Relaxed point defects in Zn2SiO4 (R-3)

Each is one defect in a periodic cell, named by the atoms that it adds and removes. Nearby atoms may have rearranged, and its site needn't be the most stable one. Unless it was free, the lattice is the bulk crystal's, which may come from another functional.

One Si vacancy (O48Si11Zn24), relaxed in r2SCAN:
83
Lattice="6.9712 4.0248 -6.1925 -6.9712 4.0248 -6.1925 0 0 18.5774" pbc="T T T"
O 2.382 6.66 -10.052
O -2.158 6.789 -10.053
Zn -1.618 5.806 -8.484
Zn 1.21 5.438 -7.021
O -1.96 6.575 -6.705
Zn -4.089 3.771 -5.352
O 0.116 5.43 -5.432
Si -1.491 5.706 -5.399
O -2.213 4.25 -5.35
O 4.655 5.049 -5.208
O -1.762 6.559 -4.025
Si 4.184 4.274 -3.859
Zn 1.292 5.546 -3.885
O 2.563 4.089 -3.81
O -0.25 2.489 -3.641
O 4.692 5.084 -2.526
Si -1.19 2.542 -2.302
Zn -4.046 3.667 -2.317
O -2.121 3.888 -2.336
Zn -1.492 5.7 -2.273
O 0.452 5.533 -2.12
O -0.322 2.47 -0.931
Zn 4.147 4.322 -0.82
O -2.212 6.768 -0.818
Si 1.297 5.52 -0.727
Zn 1.59 2.328 -0.559
O -4.65 3.019 -0.582
O 2.218 4.172 -0.543
O 0.272 5.626 0.54
Si -4.166 3.883 0.724
O -2.554 4.061 0.68
Zn -1.192 2.631 0.828
Zn -1.712 5.799 0.789
O 1.859 1.386 1.193
O -4.664 3.183 2.115
O -0.095 3.125 2.27
Zn 4.852 4.372 2.301
Zn 0.65 4.847 2.251
O 2.447 2.033 2.357
O -2.072 6.562 2.553
O 1.953 1.349 3.546
Zn -1.108 2.682 3.797
Zn -4.158 3.836 3.898
O -2.291 4.277 3.935
O 0.013 5.574 3.902
Si -1.619 5.756 3.913
O 4.754 5.034 4.049
Zn 1.655 2.377 5.236
O 2.532 4.113 5.208
O -1.98 6.575 5.268
O -4.649 2.764 5.443
Si 4.154 4.263 5.358
Zn 1.253 5.598 5.37
O -0.27 2.624 5.597
O 4.598 5.059 6.72
O 2.159 1.365 6.845
O -2.216 1.321 6.895
Si -1.221 2.638 6.921
O -2.183 3.94 6.985
Zn -1.557 5.77 6.981
Zn -4.159 3.729 7.072
O 0.393 5.576 7.126
O -0.377 2.441 8.316
Zn 1.582 2.262 8.474
O 2.186 4.094 8.46
Zn 4.117 4.338 8.498
Si 1.282 5.451 8.481
O -4.627 3.097 8.805
O 0.324 5.493 9.812
Zn -1.16 2.695 10.101
Si -4.113 3.895 10.108
O -2.477 4.073 10.116
O 4.724 5.315 10.061
O 1.933 1.553 10.258
O -4.572 3.131 11.481
Si 1.612 2.375 11.631
O -0.009 2.647 11.65
O 2.312 3.849 11.607
Zn 4.195 4.311 11.636
O 2.054 1.546 12.971
Zn -1.151 2.593 13.207
Zn 1.719 2.313 14.762
O 2.268 1.412 16.401
